Relaxed surfaces of TaPd3 (I4/mmm)

Miller indices refer to the conventional cell with roughly a = 3.8 Å, c = 7.9 Å. A slab's termination, or an adsorbate's site, needn't be the most stable one. Unless it was free, the lattice is the bulk crystal's, which may come from another functional.

A (112) slab (21 Pd and 7 Ta atoms), relaxed in LDA:
28
Lattice="4.7924 0 0 0 5.4364 0 0 0 28.3321" pbc="T T F"
Pd 1.532 0 7.401
Pd 3.978 1.344 7.471
Pd 3.978 4.092 7.471
Ta 1.551 2.718 7.621
Ta 0.026 0 9.601
Pd 2.393 1.353 9.708
Pd 4.784 2.718 9.694
Pd 2.393 4.083 9.708
Pd 3.253 0 11.932
Pd 0.851 1.354 11.927
Pd 0.851 4.083 11.927
Ta 3.246 2.718 11.951
Ta 1.709 0 14.166
Pd 4.105 1.358 14.166
Pd 1.709 2.718 14.166
Pd 4.105 4.078 14.166
Pd 0.165 0 16.4
Pd 2.567 1.354 16.405
Ta 0.172 2.718 16.381
Pd 2.567 4.083 16.405
Pd 1.025 1.353 18.624
Pd 3.426 2.718 18.638
Pd 1.025 4.083 18.624
Ta 3.392 0 18.731
Ta 1.867 2.718 20.711
Pd 1.886 0 20.931
Pd 4.233 1.344 20.861
Pd 4.233 4.092 20.861

A (001) slab (24 Pd and 8 Ta atoms), relaxed in LDA:
32
Lattice="5.4364 0 0 0 5.4364 0 0 0 30.688" pbc="T T F"
Pd 1.359 1.359 7.678
Pd 1.359 4.077 7.678
Pd 5.068 0 9.178
Pd 3.086 2.718 9.178
Ta 2.581 0 9.492
Ta 0.137 2.718 9.492
Pd 1.359 1.359 11.383
Pd 4.077 1.359 11.384
Pd 1.359 4.077 11.383
Pd 4.077 4.077 11.384
Pd 2.716 0 13.365
Ta 5.416 0 13.375
Pd 0.002 2.718 13.365
Ta 2.738 2.718 13.375
Pd 1.359 1.359 15.343
Pd 4.077 1.359 15.345
Pd 1.359 4.077 15.343
Pd 4.077 4.077 15.345
Ta 2.698 0 17.313
Pd 5.434 0 17.323
Ta 0.02 2.718 17.313
Pd 2.721 2.718 17.323
Pd 1.359 1.359 19.304
Pd 4.077 1.359 19.305
Pd 1.359 4.077 19.304
Pd 4.077 4.077 19.305
Ta 5.299 0 21.196
Ta 2.855 2.718 21.196
Pd 2.35 0 21.51
Pd 0.368 2.718 21.51
Pd 4.077 1.359 23.01
Pd 4.077 4.077 23.01

A (114) slab (42 Pd and 14 Ta atoms), relaxed in LDA:
56
Lattice="5.4364 0 0 0 13.4363 0 0 0 26.0789" pbc="T T F"
Pd 1.359 4.731 7.566
Pd 4.077 4.731 7.566
Pd 0 6.909 8.211
Pd 2.718 0.026 8.306
Ta 0 0.224 8.489
Ta 2.718 6.802 8.451
Pd 1.371 2.369 9.057
Pd 4.065 2.369 9.057
Pd 1.342 9.148 9.087
Pd 4.095 9.148 9.087
Pd 0 11.412 9.633
Ta 0 4.678 9.764
Ta 2.718 11.333 9.8
Pd 2.718 4.575 9.87
Pd 1.364 0.172 10.678
Pd 4.073 0.172 10.678
Pd 1.353 6.886 10.669
Pd 4.083 6.886 10.669
Pd 2.718 9.142 11.44
Ta 0 9.175 11.409
Pd 0 2.437 11.453
Ta 2.718 2.457 11.483
Pd 1.36 11.406 12.202
Pd 4.077 11.406 12.202
Pd 1.352 4.695 12.264
Pd 4.084 4.695 12.264
Ta 0 0.239 13.039
Pd 2.718 0.239 13.039
Pd 0 6.957 13.039
Ta 2.718 6.957 13.039
Pd 1.352 9.219 13.815
Pd 4.084 9.219 13.815
Pd 1.36 2.507 13.877
Pd 4.077 2.507 13.877
Pd 2.718 4.772 14.639
Pd 0 11.476 14.626
Ta 2.718 11.456 14.596
Ta 0 4.738 14.67
Pd 1.364 0.306 15.4
Pd 4.073 0.306 15.4
Pd 1.353 7.027 15.41
Pd 4.083 7.027 15.41
Pd 2.718 9.338 16.209
Ta 2.718 2.58 16.279
Ta 0 9.236 16.315
Pd 0 2.501 16.446
Pd 1.342 4.765 16.991
Pd 4.095 4.765 16.991
Pd 1.371 11.544 17.022
Pd 4.065 11.544 17.022
Ta 0 0.253 17.59
Ta 2.718 7.111 17.628
Pd 2.718 0.451 17.773
Pd 0 7.004 17.868
Pd 1.359 9.182 18.513
Pd 4.077 9.182 18.513

A (111) slab (48 Pd and 16 Ta atoms), relaxed in LDA:
64
Lattice="5.4364 0 0 0 16.6978 0 0 0 25.1804" pbc="T T F"
Pd 1.352 5.973 7.6
Pd 4.084 5.973 7.6
Pd 0 3.68 8.084
Pd 2.718 12.005 8.068
Ta 2.718 3.758 8.319
Ta 0 11.964 8.302
Pd 1.363 9.774 8.724
Pd 4.073 9.774 8.724
Pd 1.352 1.472 8.774
Pd 4.084 1.472 8.774
Pd 2.718 7.495 9.326
Pd 0 15.844 9.31
Ta 0 7.454 9.432
Ta 2.718 15.891 9.523
Pd 1.36 13.544 9.878
Pd 4.076 13.544 9.878
Pd 1.356 5.137 10.108
Pd 4.08 5.137 10.108
Ta 2.718 11.215 10.549
Ta 0 2.837 10.609
Pd 2.718 2.841 10.742
Pd 0 11.166 10.665
Pd 1.356 0.544 11.336
Pd 4.08 0.544 11.336
Pd 1.362 8.876 11.309
Pd 4.074 8.876 11.309
Ta 0 14.928 11.804
Ta 2.718 6.614 11.897
Pd 2.718 14.911 11.911
Pd 0 6.579 11.975
Pd 1.367 12.623 12.521
Pd 4.069 12.623 12.521
Pd 1.351 4.267 12.66
Pd 4.085 4.267 12.66
Pd 2.718 10.311 13.205
Pd 0 1.979 13.269
Ta 0 10.275 13.283
Ta 2.718 1.962 13.377
Pd 1.362 16.345 13.845
Pd 4.075 16.345 13.845
Pd 1.356 8.014 13.872
Pd 4.081 8.014 13.872
Pd 0 14.049 14.438
Pd 2.718 5.723 14.516
Ta 0 5.675 14.631
Ta 2.718 14.053 14.571
Pd 1.362 11.753 15.073
Pd 4.074 11.753 15.073
Pd 1.358 3.346 15.302
Pd 4.078 3.346 15.302
Ta 0 0.999 15.657
Ta 2.718 9.436 15.749
Pd 2.718 1.045 15.871
Pd 0 9.395 15.854
Pd 1.366 15.418 16.407
Pd 4.07 15.418 16.407
Pd 1.355 7.115 16.456
Pd 4.082 7.115 16.456
Ta 2.718 4.926 16.878
Ta 0 13.132 16.862
Pd 0 4.885 17.113
Pd 2.718 13.21 17.096
Pd 1.366 10.917 17.58
Pd 4.07 10.917 17.58
